Relaxed structures from a DFT study of interstitial H in amorphous In-Zn oxide (In:Zn = 1:2)

They can include metastable forms and reference structures, such as a clean host or a free molecule. Learned potentials proposed many of the starting structures, and made any amorphous part.

A periodic cell (HIn24O84Zn48, charge +1), relaxed in r2SCAN:
157
Lattice="12.5277 0 0 0 12.5277 0 0 0 12.5277" pbc="T T T"
Zn 10.282 2.612 0.235
O 10.783 11.913 0.206
In 5.307 1.021 0.274
O 1.893 6.685 0.283
O 5.54 3.275 0.528
O 9.172 6.663 0.494
Zn 4.63 7.848 0.469
O 6.636 8.491 0.512
O 7.357 1.123 0.842
O 11.467 9.201 0.793
O 1.247 12.265 0.813
O 8.961 3.9 0.972
In 2.874 2.817 1.218
O 8.134 10.881 1.184
Zn 5.102 5.15 1.411
Zn 12.082 0.259 1.48
In 0.968 9.723 1.602
O 3.076 10.396 1.721
Zn 10.321 10.529 1.799
O 11.082 1.854 1.853
In 7.192 3.16 1.876
O 0.035 5.192 1.924
O 3.996 1.113 2.022
Zn 12.392 3.293 2.146
Zn 8.774 5.67 2.149
Zn 7.645 9.109 2.171
O 3.492 4.526 2.296
In 2.138 6.291 2.338
O 4.158 7.357 2.295
Zn 2.538 12.281 2.273
O 6.796 5.377 2.375
O 1.369 2.119 2.468
In 7.854 0.051 2.575
O 12.16 11.024 2.632
O 1.677 8.354 3.052
Zn 3.623 9.078 3.126
O 9.372 9.369 3.09
O 8.373 2.118 3.334
O 6.03 12.128 3.289
Zn 5.709 6.771 3.407
O 9.681 12.213 3.439
O 6.541 8.487 3.595
O 5.849 2.967 3.733
O 9.851 5.909 3.689
Zn 10.258 7.907 3.889
In 4.778 1.176 3.992
In 10.377 1.682 3.996
In 11.974 5.429 4.029
Zn 4.208 4.098 4.078
O 11.93 3.202 4.188
O 1.596 5.556 4.238
O 1.881 12.315 4.211
In 1.152 1.855 4.547
Zn 9.23 10.721 4.589
In 12.417 11.244 4.623
O 11.893 7.459 4.728
Zn 5.73 10.843 4.673
O 3.283 2.532 4.949
Zn 1.1 8.221 4.913
O 4.16 9.672 4.904
O 4.599 5.846 4.954
In 7.579 2.917 5.108
O 11.798 0.596 5.285
Zn 7.423 8.687 5.253
O 7.532 4.948 5.568
O 9.136 7.928 5.579
O 7.506 10.692 5.591
O 4.614 12.371 5.585
Zn 2.662 5.783 5.79
O 1.053 10.01 5.846
O 10.724 10.51 5.825
In 2.856 11.255 5.833
O 9.602 2.622 5.868
In 9.319 5.884 5.944
O 11.244 5.155 6.109
Zn 11.511 3.265 6.44
In 5.994 5.988 6.485
O 6.726 1.746 6.551
O 0.863 2.527 6.56
O 1.603 7.239 6.612
O 6.391 8.025 6.767
Zn 4.641 8.875 6.789
Zn 10.068 8.969 6.89
Zn 10.951 12.155 6.913
Zn 12.339 6.502 6.972
In 2.896 2.641 7.05
Zn 5.289 0.524 7.223
O 2.972 4.734 7.414
O 2.319 0.314 7.546
O 3.481 10.153 7.538
Zn 0.174 9.549 7.588
In 7.776 11.375 7.602
Zn 9.275 2.013 7.743
O 9.362 0.098 7.818
O 11.457 8.077 7.897
Zn 6.313 3.002 7.978
O 8.793 6.46 8.037
O 4.545 2.095 8.19
O 6.087 4.919 8.216
O 8.748 9.634 8.195
O 12.468 11.558 8.156
In 0.522 1.24 8.348
O 11.232 2.394 8.34
O 4.317 7.398 8.288
Zn 2.394 7.742 8.297
Zn 7.626 8.021 8.403
O 5.958 11.735 8.447
O 12.231 5.349 8.699
Zn 4.242 5.457 8.818
In 2.175 11.083 8.837
Zn 1.525 4.838 8.895
O 8.027 2.926 8.956
Zn 8.078 4.959 9.127
O 1.357 9.138 9.194
O 1.844 2.852 9.302
H 11.655 11.152 9.337
In 10.798 6.827 9.524
Zn 11.228 3.82 9.662
O 2.32 6.365 9.908
Zn 4.813 8.195 9.963
Zn 9.364 10.013 10.023
In 3.839 2.313 10.139
O 9.849 5.052 10.144
O 6.697 8.471 10.122
Zn 5.191 12.047 10.149
O 11.075 11.019 10.178
O 4.253 4.294 10.361
O 0.342 0.918 10.547
Zn 7.741 1.744 10.468
O 3.163 11.794 10.467
O 5.847 1.379 10.698
O 9.551 8.186 10.739
O 8.133 11.309 10.819
Zn 11.025 0.405 10.879
O 7.406 5.349 10.996
Zn 0.829 2.776 11.122
In 1.491 7.964 11.131
O 9.457 1.473 11.326
O 12.09 6.909 11.3
Zn 5.809 4.491 11.476
O 3.771 8.712 11.453
Zn 1.869 0.197 11.637
Zn 3.045 5.446 11.623
In 7.707 7.323 11.594
O 11.672 3.622 11.667
Zn 11.917 10.45 11.841
Zn 9.195 4.913 11.907
O 3.297 1.581 11.994
O 1.262 9.858 12.011
In 6.852 10.286 12.031
O 5.183 11.477 12.096
Zn 3.358 10.483 12.222
O 1.836 3.961 12.271
O 4.839 6.066 12.27
Zn 10.695 7.718 12.447
Zn 8.846 12.363 12.358
Zn 0.219 5.342 12.467

A periodic cell (HIn24O84Zn48, charge +1), relaxed in HSE06:
157
Lattice="12.5277 0 0 0 12.5277 0 0 0 12.5277" pbc="T T T"
Zn 10.28 2.62 0.221
O 10.786 11.916 0.22
In 5.306 1.05 0.26
O 1.932 6.668 0.331
O 5.579 3.277 0.509
O 9.187 6.657 0.451
Zn 4.685 7.821 0.504
O 6.683 8.486 0.486
O 7.345 1.112 0.845
O 11.476 9.223 0.836
O 1.258 12.301 0.791
O 8.948 3.912 0.888
In 2.863 2.811 1.235
O 8.117 10.89 1.222
Zn 5.114 5.115 1.421
Zn 12.094 0.269 1.472
In 0.97 9.719 1.632
O 3.058 10.405 1.739
O 11.095 1.873 1.841
Zn 10.339 10.566 1.833
In 7.215 3.159 1.854
O 3.993 1.115 2.007
O 0.06 5.183 1.965
Zn 8.787 5.647 2.101
Zn 12.406 3.288 2.179
Zn 7.672 9.094 2.182
O 3.511 4.499 2.322
O 4.181 7.345 2.332
Zn 2.521 12.29 2.271
O 6.813 5.35 2.361
In 2.188 6.287 2.37
O 1.38 2.114 2.496
In 7.835 0.061 2.581
O 12.194 11.044 2.651
O 1.675 8.349 3.059
Zn 3.622 9.078 3.126
O 9.403 9.372 3.096
O 8.39 2.119 3.303
O 6.031 12.144 3.312
O 9.668 12.219 3.424
Zn 5.726 6.734 3.461
O 9.903 5.924 3.623
O 6.572 8.451 3.584
O 5.859 2.915 3.712
Zn 10.289 7.91 3.895
In 4.752 1.169 3.978
In 10.382 1.672 3.981
In 12.015 5.433 4.043
Zn 4.277 4.1 4.112
O 11.939 3.197 4.207
O 1.876 12.323 4.229
O 1.629 5.603 4.265
In 1.165 1.846 4.564
Zn 9.238 10.727 4.585
In 12.42 11.253 4.638
Zn 5.716 10.86 4.691
O 11.904 7.441 4.783
Zn 1.116 8.214 4.927
O 4.14 9.692 4.897
O 3.292 2.536 4.962
O 4.692 5.815 5.041
In 7.569 2.846 5.089
O 11.787 0.592 5.275
Zn 7.419 8.691 5.255
O 7.549 4.884 5.372
O 9.136 7.905 5.56
O 7.51 10.696 5.584
O 4.58 12.38 5.574
O 9.593 2.576 5.841
Zn 2.742 5.827 5.808
In 9.302 5.839 5.806
O 1.04 10.015 5.847
O 10.724 10.502 5.827
In 2.841 11.254 5.837
O 11.212 5.144 6.106
Zn 11.505 3.243 6.404
O 6.737 1.686 6.544
In 6.23 5.977 6.53
O 0.872 2.503 6.563
O 1.615 7.244 6.635
O 6.305 8.066 6.713
Zn 4.562 8.846 6.782
Zn 12.314 6.526 6.932
Zn 10.044 8.955 6.88
Zn 10.949 12.14 6.923
In 2.894 2.655 7.046
Zn 5.26 0.492 7.221
O 2.921 4.725 7.426
O 3.457 10.174 7.534
O 2.288 0.3 7.575
Zn 0.171 9.558 7.604
In 7.769 11.371 7.583
Zn 9.278 1.992 7.725
O 8.273 6.33 7.715
O 9.35 0.076 7.82
O 11.429 8.079 7.916
Zn 6.305 2.919 7.974
O 4.505 2.054 8.195
O 5.981 4.795 8.153
O 8.72 9.62 8.184
O 12.45 11.567 8.174
O 11.234 2.412 8.321
O 4.289 7.41 8.346
Zn 2.364 7.723 8.348
Zn 7.534 8.053 8.348
In 0.523 1.253 8.363
O 5.976 11.737 8.454
O 12.259 5.404 8.698
Zn 4.239 5.448 8.766
In 2.17 11.083 8.846
O 8.035 2.913 8.947
Zn 1.534 4.845 8.903
Zn 8.019 4.955 9.082
O 1.344 9.151 9.222
O 1.828 2.861 9.326
H 11.648 11.146 9.361
Zn 11.182 3.89 9.587
In 11.011 6.902 9.64
O 9.83 5.207 10.002
O 2.283 6.379 9.96
Zn 4.818 8.188 10.006
Zn 9.348 10.011 10.012
In 3.831 2.349 10.137
O 6.705 8.444 10.107
O 11.076 11.005 10.196
Zn 5.184 12.062 10.152
O 4.24 4.319 10.36
Zn 7.744 1.742 10.463
O 3.152 11.775 10.482
O 0.321 0.945 10.551
O 5.841 1.391 10.688
O 9.613 8.195 10.73
Zn 11.015 0.388 10.875
O 8.129 11.274 10.863
O 7.413 5.37 10.96
Zn 0.771 2.815 11.115
In 1.571 7.978 11.204
O 9.453 1.457 11.329
O 12.152 6.953 11.406
Zn 5.813 4.519 11.463
In 7.754 7.343 11.547
O 3.79 8.713 11.509
Zn 1.875 0.242 11.616
O 11.607 3.693 11.607
Zn 3.045 5.428 11.636
Zn 9.228 4.943 11.815
Zn 11.925 10.453 11.867
O 3.309 1.614 11.986
O 1.264 9.848 12.056
In 6.842 10.319 12.101
O 5.185 11.499 12.105
Zn 3.357 10.498 12.246
O 1.805 3.943 12.302
O 4.837 6.049 12.294
Zn 8.851 12.357 12.371
Zn 0.258 5.353 12.523
Zn 10.697 7.751 12.503

A periodic cell (HIn24O84Zn48, charge -1), relaxed in r2SCAN:
157
Lattice="12.5277 0 0 0 12.5277 0 0 0 12.5277" pbc="T T T"
Zn 10.284 2.424 0.1
In 5.286 0.964 0.24
O 1.928 6.651 0.307
O 5.542 3.25 0.443
O 10.695 11.749 0.418
O 9.249 6.566 0.533
Zn 4.631 7.778 0.522
O 6.61 8.459 0.565
O 1.277 12.407 0.736
O 7.353 1.135 0.76
O 9.036 3.796 0.934
O 11.511 9.091 0.929
O 7.915 10.883 1.127
In 2.886 2.771 1.225
Zn 5.141 5.111 1.339
Zn 12.087 0.249 1.435
In 0.955 9.575 1.711
O 11.08 1.839 1.809
In 7.213 3.14 1.755
O 2.989 10.411 1.817
O 12.515 5.229 1.922
Zn 10.42 10.5 1.936
O 4.049 1.096 2.069
Zn 12.311 3.331 2.103
O 3.52 4.531 2.231
Zn 8.822 5.607 2.171
Zn 7.583 9.203 2.213
O 6.843 5.404 2.264
O 4.222 7.313 2.333
Zn 2.512 12.326 2.267
In 2.15 6.234 2.363
In 7.932 0.089 2.464
O 1.332 2.237 2.471
O 12.262 11.045 2.66
O 1.759 8.241 3.095
Zn 3.671 9.038 3.133
O 9.33 9.478 3.144
O 8.401 2.21 3.306
Zn 5.802 6.731 3.416
O 6.216 12.298 3.447
O 5.875 3.1 3.523
O 9.686 12.264 3.472
O 9.819 5.934 3.742
O 6.712 8.376 3.688
Zn 10.184 7.957 3.89
In 10.353 1.728 4.004
Zn 4.25 4.171 4.037
In 11.97 5.5 4.039
In 4.903 1.298 4.063
O 11.846 3.273 4.196
O 1.596 5.424 4.242
O 1.898 12.497 4.17
In 1.183 1.997 4.538
O 11.895 7.548 4.571
O 4.294 9.907 4.669
Zn 9.2 10.826 4.676
In 12.469 11.378 4.658
Zn 5.871 10.97 4.779
O 3.331 2.611 4.88
In 7.574 3.194 4.977
O 4.596 5.89 4.963
Zn 1.053 8.328 4.953
O 11.771 0.703 5.337
Zn 7.446 8.769 5.384
O 7.471 5.193 5.591
O 1.203 10.118 5.623
In 2.967 11.258 5.616
O 9.21 8.033 5.663
O 4.707 12.451 5.688
Zn 2.633 5.754 5.8
O 10.743 10.619 5.842
O 7.577 10.756 5.792
O 9.495 2.667 5.908
In 9.317 5.989 6.009
O 6.194 2.326 6.176
O 11.268 5.299 6.153
Zn 11.518 3.377 6.392
O 0.916 2.734 6.517
In 5.872 6.179 6.57
O 1.61 7.25 6.569
Zn 10.244 9.062 6.913
In 3.02 2.609 6.975
O 6.479 8.143 6.955
Zn 11.005 12.2 6.958
Zn 5.632 0.661 7.149
Zn 12.404 6.584 7.118
O 2.295 0.481 7.29
O 3.042 4.716 7.414
O 3.34 10.069 7.404
Zn 5.116 9.37 7.646
Zn 9.319 2.037 7.778
H 7.117 0.561 7.854
Zn 6.197 3.19 7.924
Zn 2.475 8.277 7.924
In 7.835 11.37 7.933
O 8.873 6.463 8.122
O 11.492 8.155 8.098
O 0.024 11.721 8.142
O 9.635 0.116 8.25
O 4.603 2.006 8.21
In 0.571 1.383 8.27
O 11.247 2.492 8.26
O 6.062 5.094 8.299
O 8.88 9.626 8.285
O 4.284 7.532 8.378
Zn 7.743 8.025 8.529
O 5.845 10.925 8.596
In 2.117 11.264 8.572
O 12.277 5.365 8.739
O 7.925 2.909 8.879
Zn 1.578 4.832 8.898
Zn 4.144 5.541 8.913
Zn 12.156 9.845 8.88
Zn 8.062 4.947 9.153
O 1.824 2.855 9.326
O 1.462 9.264 9.316
In 10.766 6.769 9.566
Zn 11.296 3.818 9.668
Zn 10.847 0.194 10.05
O 2.414 6.26 9.996
Zn 5.091 11.924 10.042
In 3.786 2.145 10.108
O 9.847 4.967 10.124
Zn 4.823 8.015 10.142
O 3.098 12.244 10.097
O 6.714 8.376 10.246
Zn 9.375 9.862 10.191
O 4.252 4.15 10.32
O 11.11 10.725 10.279
O 0.208 0.912 10.448
Zn 7.719 1.65 10.39
O 5.858 1.176 10.648
O 9.518 8.048 10.839
O 8.071 11.21 10.755
Zn 0.77 2.696 11.146
O 7.446 5.266 11.054
In 1.59 7.935 11.11
O 9.488 1.295 11.153
O 12.135 6.907 11.296
Zn 5.803 4.421 11.375
Zn 1.814 0.174 11.509
Zn 3.046 5.322 11.647
O 3.767 8.695 11.551
O 11.64 3.613 11.666
In 7.691 7.216 11.742
Zn 9.288 4.838 11.913
O 3.305 1.555 12.034
In 6.719 10.22 11.96
Zn 11.921 10.477 11.996
O 5.002 11.392 12.041
O 1.281 9.822 12.114
O 4.864 6.051 12.179
Zn 8.945 12.205 12.239
O 1.786 3.9 12.288
Zn 3.279 10.407 12.402
Zn 0.255 5.342 12.469
Zn 10.754 7.66 12.498

A periodic cell (HIn24O84Zn48, charge -1), relaxed in HSE06:
157
Lattice="12.5277 0 0 0 12.5277 0 0 0 12.5277" pbc="T T T"
Zn 10.307 2.475 0.092
In 5.302 0.995 0.237
O 1.894 6.649 0.31
O 5.59 3.246 0.425
O 10.673 11.771 0.417
O 9.212 6.6 0.522
Zn 4.637 7.803 0.53
O 6.634 8.472 0.565
O 1.282 12.5 0.745
O 7.379 1.106 0.769
O 9.019 3.81 0.904
O 11.463 9.096 0.931
In 2.867 2.741 1.223
O 7.963 10.869 1.277
Zn 12.073 0.247 1.425
Zn 5.132 5.085 1.362
In 0.935 9.584 1.654
O 2.961 10.412 1.7
O 11.085 1.856 1.807
In 7.227 3.142 1.762
O 12.514 5.221 1.941
Zn 10.392 10.507 1.928
O 4.054 1.115 2.046
Zn 12.334 3.321 2.137
O 3.51 4.504 2.232
Zn 8.812 5.625 2.162
Zn 2.528 12.304 2.244
O 6.838 5.372 2.281
O 4.199 7.308 2.332
Zn 7.633 9.152 2.269
In 2.149 6.228 2.35
In 7.925 0.116 2.513
O 1.357 2.252 2.517
O 12.262 11.042 2.639
O 1.714 8.247 3.04
Zn 3.623 9.068 3.039
O 9.381 9.452 3.185
O 8.417 2.221 3.294
Zn 5.769 6.723 3.407
O 5.878 3.069 3.527
O 6.2 12.34 3.457
O 9.681 12.285 3.494
O 9.845 5.933 3.723
O 6.74 8.315 3.702
Zn 10.222 7.934 3.931
In 10.369 1.726 4.002
Zn 4.247 4.142 4.03
In 11.981 5.477 4.05
In 4.878 1.297 4.088
O 11.865 3.253 4.219
O 1.603 5.461 4.232
O 1.929 12.469 4.178
In 1.197 1.951 4.555
O 4.302 9.889 4.583
In 12.475 11.358 4.626
O 11.897 7.492 4.694
Zn 9.232 10.816 4.671
Zn 5.856 10.982 4.748
O 3.333 2.597 4.923
Zn 1.075 8.291 4.922
In 7.571 3.125 4.984
O 4.614 5.856 4.966
O 11.808 0.679 5.3
Zn 7.447 8.755 5.394
O 7.517 5.121 5.586
O 1.201 10.095 5.565
In 2.979 11.164 5.572
O 9.2 8.002 5.678
O 7.569 10.744 5.744
O 4.653 12.42 5.684
Zn 2.649 5.762 5.798
O 10.76 10.613 5.847
O 9.498 2.608 5.885
In 9.333 5.964 5.994
O 11.256 5.25 6.148
O 6.196 2.24 6.166
Zn 11.543 3.342 6.395
O 0.938 2.659 6.532
In 5.94 6.148 6.514
O 1.617 7.241 6.565
O 6.441 8.123 6.935
Zn 10.21 9.065 6.918
In 3.018 2.617 7.014
Zn 11.057 12.191 6.954
Zn 12.363 6.623 7.058
Zn 5.536 0.587 7.206
O 3.024 4.717 7.419
O 3.317 10.06 7.383
O 2.377 0.522 7.55
Zn 5.103 9.375 7.681
H 7.158 0.574 7.779
Zn 9.339 2.017 7.763
In 7.826 11.396 7.837
Zn 6.225 3.171 7.872
Zn 2.461 8.254 7.938
O 8.861 6.451 8.088
O 11.456 8.163 8.096
O 0.064 11.716 8.141
O 9.653 0.102 8.221
O 4.615 2.037 8.238
O 6.051 5.077 8.235
In 0.599 1.385 8.328
O 11.27 2.481 8.267
O 8.818 9.655 8.264
O 4.272 7.581 8.427
Zn 7.726 8.007 8.499
O 5.8 11.042 8.52
In 2.132 11.216 8.622
O 12.265 5.393 8.713
O 7.941 2.917 8.847
Zn 1.567 4.878 8.897
Zn 4.156 5.59 8.868
Zn 12.145 9.849 8.884
Zn 8.064 4.954 9.132
O 1.426 9.22 9.306
O 1.847 2.901 9.367
Zn 11.295 3.846 9.649
In 10.773 6.775 9.561
Zn 10.829 0.205 10.029
O 2.398 6.281 10.008
In 3.849 2.296 10.129
O 9.847 4.986 10.117
Zn 5.097 11.909 10.107
Zn 4.822 8.053 10.187
O 6.71 8.353 10.192
Zn 9.316 9.893 10.167
O 4.295 4.258 10.32
O 11.067 10.74 10.251
Zn 7.72 1.669 10.352
O 3.069 11.755 10.372
O 0.213 0.934 10.451
O 5.852 1.203 10.64
O 9.523 8.071 10.807
O 8.062 11.212 10.866
O 7.447 5.333 11.017
O 9.494 1.339 11.127
Zn 0.793 2.734 11.146
In 1.56 7.934 11.111
O 12.116 6.904 11.296
Zn 5.828 4.491 11.41
Zn 1.782 0.207 11.492
O 3.737 8.696 11.578
O 11.667 3.64 11.653
Zn 3.045 5.364 11.657
In 7.702 7.279 11.697
Zn 9.247 4.887 11.9
O 3.319 1.553 11.96
Zn 11.84 10.461 11.978
O 1.188 9.805 12.084
O 5.081 11.446 12.111
O 4.858 6.059 12.234
In 6.764 10.308 12.154
Zn 3.218 10.49 12.212
O 1.826 3.899 12.313
Zn 8.944 12.306 12.261
Zn 0.25 5.341 12.483
Zn 10.737 7.666 12.48

A periodic cell (HIn24O84Zn48, charge +1), relaxed in r2SCAN:
157
Lattice="12.5277 0 0 0 12.5277 0 0 0 12.5277" pbc="T T T"
Zn 0.369 5.598 0.044
O 10.977 11.989 0.035
In 5.215 1.05 0.213
Zn 10.037 2.452 0.322
O 2.007 6.774 0.366
O 5.444 3.311 0.506
Zn 4.611 7.806 0.466
O 6.606 8.497 0.503
O 9.153 6.652 0.554
O 1.33 12.285 0.729
O 11.473 9.223 0.804
O 7.185 1.223 0.86
O 8.147 10.89 1.01
O 8.917 3.863 1.05
In 2.825 2.862 1.193
Zn 12.189 0.302 1.446
Zn 5.094 5.173 1.361
In 0.969 9.632 1.657
O 11.049 1.807 1.849
O 3.082 10.389 1.832
In 7.088 3.146 1.881
O 12.489 5.22 1.9
Zn 10.398 10.544 1.877
O 3.958 1.137 1.985
Zn 12.285 3.327 2.069
Zn 7.65 9.077 2.114
Zn 8.739 5.646 2.2
O 3.487 4.55 2.267
O 4.21 7.357 2.31
Zn 2.526 12.291 2.252
In 7.852 0.045 2.409
O 1.28 2.163 2.376
O 6.767 5.357 2.37
In 2.198 6.318 2.424
O 12.229 11.074 2.593
O 1.739 8.331 3.114
O 9.334 9.374 3.053
Zn 3.669 9.056 3.192
O 6.063 12.129 3.242
O 8.33 2.086 3.32
O 9.671 12.166 3.299
Zn 5.745 6.747 3.435
O 6.628 8.428 3.599
O 5.82 2.982 3.74
O 9.806 5.863 3.739
Zn 10.179 7.873 3.842
In 4.767 1.169 3.922
In 10.332 1.684 3.941
In 11.969 5.45 4.025
O 11.877 3.235 4.134
Zn 4.187 4.127 4.062
O 1.905 12.444 4.144
O 1.599 5.447 4.236
In 1.137 1.945 4.471
O 11.893 7.505 4.51
Zn 9.204 10.753 4.549
In 12.463 11.303 4.604
Zn 5.827 10.894 4.665
O 3.274 2.552 4.872
O 4.284 9.705 4.913
O 4.581 5.867 4.953
Zn 0.994 8.327 4.968
In 7.559 2.974 5.066
O 11.748 0.637 5.23
Zn 7.5 8.659 5.258
O 7.482 4.986 5.62
O 9.207 7.899 5.622
O 7.545 10.659 5.618
O 4.668 12.406 5.555
O 1.176 10.108 5.685
O 10.73 10.538 5.737
In 2.898 11.294 5.721
O 9.572 2.675 5.815
Zn 2.632 5.801 5.79
In 9.316 5.852 5.981
O 11.283 5.212 6.122
Zn 11.461 3.287 6.378
O 0.855 2.624 6.482
In 5.916 6.014 6.538
O 6.846 1.832 6.612
O 1.562 7.25 6.575
O 6.472 8.022 6.799
Zn 4.801 8.982 6.758
Zn 10.265 8.977 6.811
Zn 10.85 12.217 6.782
In 2.901 2.675 6.958
Zn 12.42 6.418 7.109
Zn 5.445 0.56 7.155
O 2.208 0.328 7.312
O 2.962 4.748 7.399
O 3.408 10.072 7.487
Zn 9.108 1.985 7.639
In 7.825 11.227 7.688
O 9.302 0.081 7.766
Zn 2.467 8.232 7.929
Zn 6.262 3.084 8.001
O 11.431 7.933 7.989
O 4.541 2.076 8.074
O 8.857 6.338 8.119
O 12.356 11.736 8.133
In 0.503 1.353 8.249
O 11.153 2.352 8.21
O 4.264 7.44 8.209
O 8.87 9.513 8.16
O 6.031 4.984 8.288
O 5.942 11.646 8.341
Zn 7.721 7.936 8.42
In 2.15 11.232 8.683
O 12.213 5.234 8.775
Zn 1.545 4.86 8.925
Zn 4.142 5.508 8.865
Zn 12.192 9.394 8.89
O 7.984 2.909 8.987
H 11.834 11.586 8.969
O 1.819 2.861 9.249
Zn 8.087 4.889 9.2
O 1.516 9.262 9.303
Zn 11.162 3.637 9.646
In 10.747 6.65 9.584
Zn 4.815 8.143 9.899
In 3.786 2.163 10.023
O 2.396 6.307 9.979
Zn 9.424 9.833 10.033
Zn 5.198 12.022 10.041
O 6.699 8.393 10.106
O 11.24 10.475 10.099
O 3.219 12.278 10.09
O 4.209 4.173 10.319
O 9.885 4.892 10.288
O 0.479 0.769 10.376
Zn 7.682 1.72 10.488
O 5.801 1.334 10.649
O 8.096 11.123 10.647
O 9.503 8.007 10.764
O 7.402 5.273 11.048
Zn 11.222 0.872 11.076
Zn 0.914 2.739 11.085
In 1.665 7.962 11.123
O 12.146 6.946 11.324
O 9.29 1.303 11.391
Zn 5.762 4.419 11.403
O 3.843 8.731 11.432
O 11.544 2.876 11.483
Zn 1.963 0.138 11.554
Zn 3.067 5.362 11.616
In 7.649 7.255 11.634
Zn 12.03 10.479 11.834
In 6.764 10.25 11.933
O 3.219 1.684 11.979
Zn 9.158 4.881 12.009
O 5.067 11.446 12.003
O 1.375 9.824 12.09
Zn 9.058 12.023 12.11
O 4.853 6.062 12.195
O 1.688 4.049 12.268
Zn 3.384 10.391 12.412
Zn 10.676 7.736 12.458

A periodic cell (HIn24O84Zn48, charge +1), relaxed in HSE06:
157
Lattice="12.5277 0 0 0 12.5277 0 0 0 12.5277" pbc="T T T"
Zn 0.376 5.564 0.051
In 5.235 1.108 0.262
Zn 10.055 2.485 0.328
O 1.998 6.765 0.352
O 5.438 3.347 0.495
Zn 4.604 7.872 0.471
O 6.68 8.553 0.519
O 9.08 6.736 0.583
O 11.415 9.265 0.755
O 1.319 12.266 0.805
O 7.191 1.288 0.91
O 8.921 3.905 1.014
O 8.45 11.098 1.069
In 2.836 2.878 1.19
Zn 12.139 0.273 1.442
Zn 5.081 5.197 1.363
In 0.958 9.761 1.589
O 3.1 10.408 1.725
O 11.04 1.809 1.867
In 7.092 3.198 1.886
O 12.459 5.195 1.9
Zn 10.301 10.472 1.857
O 3.974 1.18 2.015
Zn 12.306 3.301 2.098
Zn 8.767 5.616 2.197
Zn 7.729 8.665 2.169
O 3.478 4.571 2.257
O 4.184 7.377 2.304
Zn 2.577 12.296 2.267
O 1.325 2.192 2.396
O 6.766 5.36 2.361
In 2.192 6.364 2.397
In 7.901 0.146 2.458
O 12.116 11.06 2.583
O 1.671 8.39 3.029
Zn 3.609 9.102 3.124
O 9.295 9.301 3.078
O 8.386 2.177 3.309
O 6.114 12.175 3.275
Zn 5.663 6.691 3.459
O 9.627 12.226 3.458
O 6.622 8.301 3.64
O 5.833 2.978 3.712
O 9.847 5.849 3.724
Zn 10.221 7.855 3.902
In 4.804 1.18 3.965
In 10.357 1.691 3.982
Zn 4.179 4.089 4.027
In 11.991 5.426 4.021
O 11.931 3.202 4.178
O 1.608 5.504 4.195
O 1.886 12.41 4.152
In 1.178 1.895 4.471
O 11.898 7.446 4.625
Zn 9.139 10.732 4.559
Zn 5.772 10.893 4.641
In 12.402 11.293 4.582
O 3.287 2.551 4.917
Zn 1.006 8.333 4.917
O 4.244 9.68 4.864
O 4.577 5.809 4.959
In 7.579 2.923 5.07
O 11.756 0.621 5.242
Zn 7.489 8.619 5.279
O 4.588 12.367 5.542
O 7.539 4.933 5.562
O 9.191 7.847 5.631
O 1.118 10.108 5.644
O 7.467 10.605 5.619
O 10.684 10.502 5.715
O 9.58 2.639 5.849
Zn 2.643 5.85 5.755
In 2.843 11.241 5.762
In 9.35 5.805 5.96
O 11.302 5.154 6.109
Zn 11.524 3.24 6.389
O 6.617 1.822 6.469
O 0.92 2.485 6.508
In 5.982 5.916 6.47
O 1.561 7.263 6.545
O 6.427 7.917 6.747
Zn 4.748 8.856 6.679
Zn 10.774 12.191 6.747
Zn 10.197 8.968 6.823
In 2.912 2.785 6.99
Zn 12.364 6.493 7.024
Zn 5.304 0.522 7.176
O 2.943 4.814 7.39
O 2.251 0.125 7.511
O 3.421 9.983 7.452
O 9.194 0.073 7.689
Zn 9.237 1.982 7.705
In 7.734 11.218 7.658
Zn 6.261 3.019 7.938
O 11.41 7.969 7.989
Zn 2.437 8.131 7.984
O 4.475 2.067 8.127
O 8.866 6.284 8.06
O 8.767 9.508 8.129
O 12.184 11.763 8.118
O 11.227 2.329 8.242
O 6.024 4.915 8.215
O 4.251 7.441 8.231
In 0.567 1.244 8.253
Zn 7.694 7.857 8.352
O 5.916 11.713 8.421
O 12.217 5.278 8.737
Zn 4.187 5.548 8.815
Zn 12.18 9.531 8.76
In 2.353 11.071 8.829
O 7.978 2.888 8.92
Zn 1.544 4.925 8.924
H 11.656 11.633 8.943
O 1.877 2.906 9.23
Zn 8.11 4.867 9.178
O 1.462 9.217 9.285
Zn 11.222 3.693 9.625
In 10.77 6.668 9.569
Zn 4.815 8.17 9.918
O 2.359 6.365 9.985
O 6.694 8.233 9.996
Zn 9.339 9.791 9.998
O 11.144 10.449 10.045
In 3.843 2.338 10.08
Zn 5.275 12.028 10.186
O 4.245 4.308 10.328
O 9.904 4.91 10.269
O 0.575 0.81 10.356
Zn 7.672 1.776 10.479
O 3.271 11.741 10.498
O 5.784 1.401 10.675
O 9.498 7.974 10.735
O 8.081 11.083 10.745
Zn 11.291 0.994 11.025
Zn 0.974 2.782 11.048
O 7.428 5.297 11.015
In 1.602 7.973 11.137
O 9.306 1.406 11.349
O 12.122 6.915 11.347
Zn 5.792 4.497 11.437
O 3.825 8.742 11.437
O 11.607 2.937 11.474
Zn 1.92 0.161 11.614
Zn 3.087 5.456 11.618
In 7.628 7.298 11.578
Zn 11.965 10.469 11.754
O 3.231 1.672 11.946
Zn 9.156 4.956 11.99
O 1.298 9.823 12.045
Zn 9.196 12.1 12.001
O 4.898 6.13 12.222
Zn 3.398 10.484 12.249
O 5.237 11.541 12.172
O 1.755 4.058 12.26
In 6.926 10.443 12.295
Zn 10.654 7.748 12.432
O 11.098 12.109 12.403
